Relaxed surfaces of ScTaN2 (R-3m)

Miller indices refer to the conventional cell with roughly a = 3.1 Å, c = 15.5 Å. A slab's termination, or an adsorbate's site, needn't be the most stable one. Unless it was free, the lattice is the bulk crystal's, which may come from another functional.

A (10-14) slab (8 N, 4 Sc and 4 Ta atoms), relaxed in r2SCAN:
16
Lattice="3.1131 0 0 0 6.2861 0 0 0 21.5684" pbc="T T F"
N 0 0.099 7.284
N 0 3.344 7.436
Sc 1.557 1.675 7.456
Ta 1.557 4.89 7.647
Ta 0 0.017 9.563
N 1.557 1.576 9.681
Sc 0 3.164 9.703
N 1.557 4.752 9.713
N 0 0.084 11.887
N 0 3.195 11.855
Sc 1.557 4.782 11.865
Ta 1.557 1.644 12.006
Ta 0 3.057 13.921
N 1.557 4.603 14.132
Sc 0 6.272 14.112
N 1.557 1.562 14.285

A (10-14) slab with O added as an adsorbate (16 N, 1 O, 8 Sc and 8 Ta atoms), relaxed in r2SCAN with the first 16 atoms held:
33
Lattice="6.2263 0 0 0 6.2861 0 0 0 21.5684" pbc="T T F"
N 0 0.099 6.034
N 3.113 0.099 6.034
Sc 1.557 1.675 6.206
Sc 4.67 1.675 6.206
N 0 3.344 6.186
N 3.113 3.344 6.186
Ta 1.557 4.89 6.397
Ta 4.67 4.89 6.397
Ta 0 0.017 8.313
Ta 3.113 0.017 8.313
N 1.557 1.576 8.431
N 4.67 1.576 8.431
Sc 0 3.164 8.453
Sc 3.113 3.164 8.453
N 1.557 4.752 8.463
N 4.67 4.752 8.463
N 0 0.097 10.614
N 3.113 3.238 10.584
Sc 1.543 4.745 10.641
Sc 4.684 4.745 10.641
N 3.113 0.069 10.675
Ta 1.623 1.648 10.717
Ta 4.604 1.648 10.717
N 0 3.096 10.654
Ta 3.113 3.078 12.656
Sc 0.001 0.059 12.811
N 1.535 1.621 12.881
N 4.693 1.622 12.881
N 1.557 4.665 12.869
N 4.67 4.665 12.869
Sc 3.114 6.235 12.9
Ta 0 3.208 13.304
O 6.225 3.21 15.031

A (10-14) slab (16 N, 8 Sc and 8 Ta atoms), relaxed in r2SCAN with the first 16 atoms held:
32
Lattice="6.2263 0 0 0 6.2861 0 0 0 21.5684" pbc="T T F"
N 0 0.099 6.034
N 3.113 0.099 6.034
Sc 1.557 1.675 6.206
Sc 4.67 1.675 6.206
N 0 3.344 6.186
N 3.113 3.344 6.186
Ta 1.557 4.89 6.397
Ta 4.67 4.89 6.397
Ta 0 0.017 8.313
Ta 3.113 0.017 8.313
N 1.557 1.576 8.431
N 4.67 1.576 8.431
Sc 0 3.164 8.453
Sc 3.113 3.164 8.453
N 1.557 4.752 8.463
N 4.67 4.752 8.463
N 0 0.085 10.635
N 3.113 0.083 10.635
N 0 3.196 10.609
N 3.113 3.198 10.605
Sc 1.557 4.786 10.611
Sc 4.669 4.786 10.611
Ta 1.559 1.646 10.74
Ta 4.668 1.646 10.74
Ta 0 3.071 12.667
Ta 3.113 3.068 12.665
N 1.555 4.613 12.878
N 4.672 4.612 12.879
Sc 0.001 6.281 12.851
Sc 3.114 6.281 12.853
N 1.557 1.573 13.017
N 4.671 1.574 13.017
